Relaxed structures: I222 Ag2BaSnSe4(001) on Fm-3m Rb2PbCl6(100)

1 cell of Ag2BaSnSe4(001) on 1 of Rb2PbCl6(100), with [010] along [011]; the film is strained by +0.4% and −4.1% in the plane and +2.3% along its normal. The learned potential PET-MAD placed the film on the substrate, for up to three pairs of terminations. DFT then relaxed up to 6 Å on each side of the interface, with the rest of the substrate held and the rest of the film rigid, and the same atoms of each slab alone.

The interface (12 Ag, 6 Ba, 30 Cl, 5 Pb, 10 Rb, 24 Se and 6 Sn atoms), relaxed in r2SCAN+rVV10:
93
Lattice="7.1708 0 0 0 7.1708 0 0 0 64.8" pbc="T T F"
Cl 7.168 7.163 6.64
Rb 7.162 3.581 7.18
Cl 1.781 1.792 9.235
Cl 5.391 1.794 9.243
Cl 1.781 5.362 9.238
Cl 5.391 5.365 9.247
Pb 0.002 7.164 9.2
Cl 0.008 7.168 11.743
Rb 0.004 3.58 11.844
Cl 3.583 3.583 11.802
Rb 3.591 7.167 11.759
Cl 1.794 1.794 14.344
Cl 5.377 1.794 14.344
Pb 3.585 3.585 14.344
Cl 1.794 5.377 14.344
Cl 5.377 5.377 14.344
Cl 0 0 16.881
Rb 3.585 0 16.879
Rb 0 3.585 16.879
Cl 3.585 3.585 16.877
Pb 0 0 19.414
Cl 1.791 1.791 19.414
Cl 5.379 1.791 19.414
Cl 1.791 5.379 19.414
Cl 5.379 5.379 19.414
Cl 0 0 21.948
Rb 3.585 0 21.949
Rb 0 3.585 21.949
Cl 3.585 3.585 21.951
Cl 1.794 1.794 24.485
Cl 5.377 1.794 24.485
Pb 3.585 3.585 24.485
Cl 1.794 5.377 24.485
Cl 5.377 5.377 24.485
Rb 3.589 0.001 27.041
Cl 3.603 3.604 27.029
Rb 7.169 3.589 26.97
Cl 7.128 7.144 27.024
Cl 1.811 1.815 29.479
Pb 0.015 0.029 29.564
Cl 5.401 1.825 29.613
Cl 1.824 5.424 29.597
Cl 5.408 5.411 29.681
Rb 0.128 3.567 31.655
Cl 0.117 0.159 32.268
Se 2.453 2.094 33.839
Ag 3.884 0.059 33.919
Se 5.293 5.181 33.92
Sn 3.861 3.615 35.263
Ba 0.304 0.048 35.387
Se 5.341 2.179 36.765
Se 2.388 5.045 36.775
Ag 3.877 0.019 36.91
Ag 0.278 3.613 38.022
Se 1.77 1.487 38.147
Se 5.982 5.755 38.146
Sn 0.29 0.035 39.585
Ba 3.876 3.618 39.582
Se 1.748 5.741 41.048
Se 6.005 1.498 41.051
Ag 0.288 3.621 41.089
Ag 3.879 0.034 42.339
Se 2.416 2.163 42.389
Se 5.337 5.073 42.387
Ba 0.29 0.032 43.852
Sn 3.876 3.62 43.855
Se 5.334 2.156 45.318
Se 2.419 5.083 45.321
Ag 3.874 0.036 45.358
Ag 0.293 3.62 46.609
Se 1.751 1.488 46.657
Se 6.001 5.749 46.659
Sn 0.29 0.035 48.124
Ba 3.876 3.618 48.122
Se 6.005 1.498 49.591
Ag 0.288 3.621 49.628
Se 1.748 5.741 49.588
Ag 3.879 0.034 50.879
Se 2.416 2.163 50.929
Se 5.337 5.073 50.927
Ba 0.29 0.032 52.392
Sn 3.876 3.62 52.394
Se 5.354 2.165 53.836
Se 2.397 5.074 53.837
Ag 3.868 0.039 53.959
Ag 0.291 3.622 55.03
Se 1.743 1.44 55.247
Se 6.004 5.8 55.242
Ba 3.873 3.618 56.493
Sn 0.286 0.033 56.819
Ag 0.284 3.616 57.99
Se 5.995 1.609 58.17
Se 1.749 5.623 58.163

The strained slab of I222 Ag2BaSnSe4(001) alone (12 Ag, 6 Ba, 24 Se and 6 Sn atoms), relaxed in r2SCAN+rVV10:
48
Lattice="7.1708 0 0 0 7.1708 0 0 0 38.4" pbc="T T F"
Se 2.418 2.054 7.022
Se 5.346 5.211 7.027
Ag 3.883 0.048 7.236
Sn 3.882 3.63 8.361
Ba 0.3 0.044 8.678
Se 5.339 2.216 9.917
Se 2.428 5.039 9.923
Ag 3.883 0.043 10.189
Ag 0.295 3.626 11.196
Se 1.776 1.493 11.364
Se 5.99 5.764 11.364
Sn 0.301 0.04 12.8
Ba 3.886 3.622 12.797
Se 6.015 1.503 14.266
Ag 0.299 3.626 14.303
Se 1.759 5.746 14.263
Ag 3.889 0.039 15.554
Se 2.426 2.168 15.604
Se 5.347 5.078 15.602
Ba 0.301 0.037 17.067
Sn 3.886 3.625 17.069
Se 5.344 2.161 18.532
Se 2.43 5.088 18.536
Ag 3.884 0.041 18.573
Ag 0.304 3.625 19.824
Se 1.762 1.493 19.872
Se 6.011 5.753 19.874
Sn 0.301 0.04 21.339
Ba 3.886 3.622 21.337
Se 6.015 1.503 22.806
Ag 0.299 3.626 22.843
Se 1.759 5.746 22.802
Ag 3.889 0.039 24.094
Se 2.426 2.168 24.143
Se 5.347 5.078 24.142
Ba 0.301 0.037 25.607
Sn 3.886 3.625 25.609
Se 5.364 2.17 27.05
Se 2.408 5.078 27.051
Ag 3.879 0.044 27.174
Ag 0.301 3.627 28.244
Se 1.754 1.444 28.462
Se 6.014 5.805 28.457
Ba 3.883 3.623 29.708
Sn 0.296 0.037 30.034
Ag 0.294 3.621 31.205
Se 6.005 1.614 31.384
Se 1.76 5.628 31.377
